Relaxed structures: GaP0.3125Sb0.6875/In0.125Al0.875As0.0625P0.9375 on In0.082Ga0.918As(110)

Each layer is strained to the substrate's lattice, and an alloy is one quasirandom cell.

Bulk In0.125Al0.875As0.0625P0.9375, strained in its (110) plane (14 Al, 1 As, 2 In and 15 P atoms), relaxed in r2SCAN+rVV10:
32
Lattice="8.0426 0 0 0 11.374 0 0 0 7.6889" pbc="T T T"
Al 8.029 11.35 0.935
Al 4.033 0.007 0.971
P 2.12 4.205 0.953
P 5.922 4.18 0.963
In 8.028 5.628 0.984
Al 4.038 5.655 0.973
P 2.018 10.045 1.044
P 6.023 9.961 0.955
P 4.031 1.433 2.897
As 8.034 1.466 2.883
Al 2.071 2.844 2.902
Al 5.973 2.834 2.901
P 4.02 7.128 2.883
Al 6.02 8.539 2.896
Al 2.025 8.551 2.897
P 0.005 7.214 2.973
P 2.024 10.063 4.723
Al 4.032 0.002 4.797
P 2.016 4.296 4.812
P 6.027 4.271 4.799
Al 4.038 5.66 4.794
Al 8.026 5.663 4.785
P 6.014 9.979 4.812
Al 8.029 11.353 4.831
P 7.938 7.12 6.639
P 4.022 1.416 6.715
P 8.042 1.438 6.727
Al 2.029 2.806 6.709
Al 6.014 2.801 6.708
P 4.126 7.038 6.73
In 2.033 8.507 6.717
Al 6.011 8.528 6.715

A superlattice of the two layers (28 Al, 2 As, 32 Ga, 4 In, 40 P and 22 Sb atoms), relaxed in r2SCAN:
128
Lattice="8.0426 0 0 0 11.374 0 0 0 32.4602" pbc="T T T"
Ga 4.055 0.174 0.891
Ga 8.016 5.538 0.934
P 2.007 4.263 1.014
Sb 6.041 9.945 1.001
P 6.037 4.215 1.102
Ga 4.052 5.6 1.104
Ga 7.998 0.259 1.168
Sb 2.007 10.042 1.205
Ga 1.885 2.944 2.999
Sb 4.048 1.548 3.081
P 8.005 1.601 3.125
P 4.066 6.984 3.098
Sb 8.028 7.03 3.069
Ga 5.883 8.472 3.117
Ga 6.142 3.05 3.212
Ga 2.185 8.398 3.212
Ga 0.01 0.238 5.081
Ga 4.151 5.719 5.119
Ga 7.911 5.664 5.247
Sb 6.038 9.987 5.236
Ga 4.007 0.157 5.256
Sb 2.014 4.268 5.258
P 6.03 4.308 5.273
Sb 2 9.96 5.285
Sb 8.024 1.525 7.428
Sb 4.045 1.557 7.431
Ga 6.032 3.167 7.434
Sb 4.051 7.037 7.427
Sb 8.023 7.031 7.429
Ga 1.999 8.591 7.481
Ga 6.056 8.64 7.458
Ga 2.015 3.076 7.604
Ga 4.047 0.122 9.562
P 2.01 4.326 9.614
P 6.036 4.294 9.595
Ga 8.028 5.553 9.555
Ga 8.015 0.218 9.732
Ga 4.046 5.623 9.688
Sb 2.002 9.977 9.671
Sb 6.045 9.96 9.663
P 8.015 1.617 11.634
Ga 1.876 2.978 11.566
Sb 4.031 1.591 11.666
Ga 6.145 3.059 11.683
P 4.058 6.981 11.671
Sb 8.037 7.006 11.686
Ga 2.177 8.387 11.741
Ga 5.895 8.424 11.737
Ga 0.004 0.243 13.568
Ga 4.148 5.723 13.681
Ga 4.013 0.161 13.799
P 6.024 4.288 13.8
Sb 2.002 9.982 13.794
Sb 6.038 9.994 13.822
Sb 2.011 4.26 13.863
Ga 7.901 5.663 13.873
Sb 8.014 1.431 15.925
Ga 6.005 3.073 15.907
Sb 4.05 7.089 15.947
Sb 8.011 7.175 15.968
Sb 4.058 1.398 16.054
Ga 2.038 2.952 16.14
Ga 2.03 8.694 16.066
Ga 6.008 8.754 16.142
P 5.927 4.188 18.035
P 2.119 4.197 18.144
P 2.018 9.925 18.089
Al 8.034 11.232 18.093
Al 4.03 5.603 18.152
In 8.037 5.583 18.188
P 6.023 9.933 18.181
Al 4.027 11.255 18.211
As 8.041 1.414 19.987
Al 2.07 2.784 20.037
Al 5.973 2.776 19.95
P 4.02 7.083 20.038
Al 2.021 8.48 19.997
P 4.024 1.385 20.051
Al 6.023 8.462 20.061
P 0.006 7.17 20.156
P 2.024 10.019 21.812
P 2.014 4.238 21.947
P 6.026 4.202 21.884
Al 4.039 5.595 21.929
Al 8.023 5.598 21.934
P 6.013 9.933 21.949
Al 4.034 11.328 21.942
Al 8.027 11.309 21.952
Al 2.027 2.756 23.843
Al 6.013 2.752 23.82
P 7.935 7.059 23.781
In 2.029 8.453 23.814
Al 6.012 8.471 23.841
P 4.02 1.37 23.85
P 8.041 1.389 23.858
P 4.126 6.98 23.861
P 5.922 4.124 25.78
P 2.12 4.15 25.778
Al 4.038 5.605 25.803
In 8.028 5.577 25.822
P 6.023 9.913 25.755
P 2.017 9.991 25.838
Al 4.032 11.324 25.779
Al 8.029 11.298 25.759
P 4.031 1.359 27.705
As 8.032 1.396 27.731
Al 2.073 2.77 27.714
Al 5.968 2.765 27.72
P 4.02 7.093 27.709
Al 2.024 8.521 27.708
Al 6.02 8.505 27.692
P 0.004 7.185 27.799
P 6.025 4.228 29.599
P 2.015 4.252 29.587
Al 4.033 5.595 29.603
Al 8.03 5.58 29.56
P 6.018 9.921 29.619
P 2.02 10.01 29.561
Al 4.032 11.335 29.627
Al 8.03 11.309 29.714
P 4.02 1.522 31.442
Al 6.035 8.324 31.401
Al 2.009 2.853 31.532
P 7.945 6.913 31.479
In 1.994 8.36 31.492
P 0 1.487 31.581
Al 6.032 2.844 31.569
P 4.108 6.925 31.565
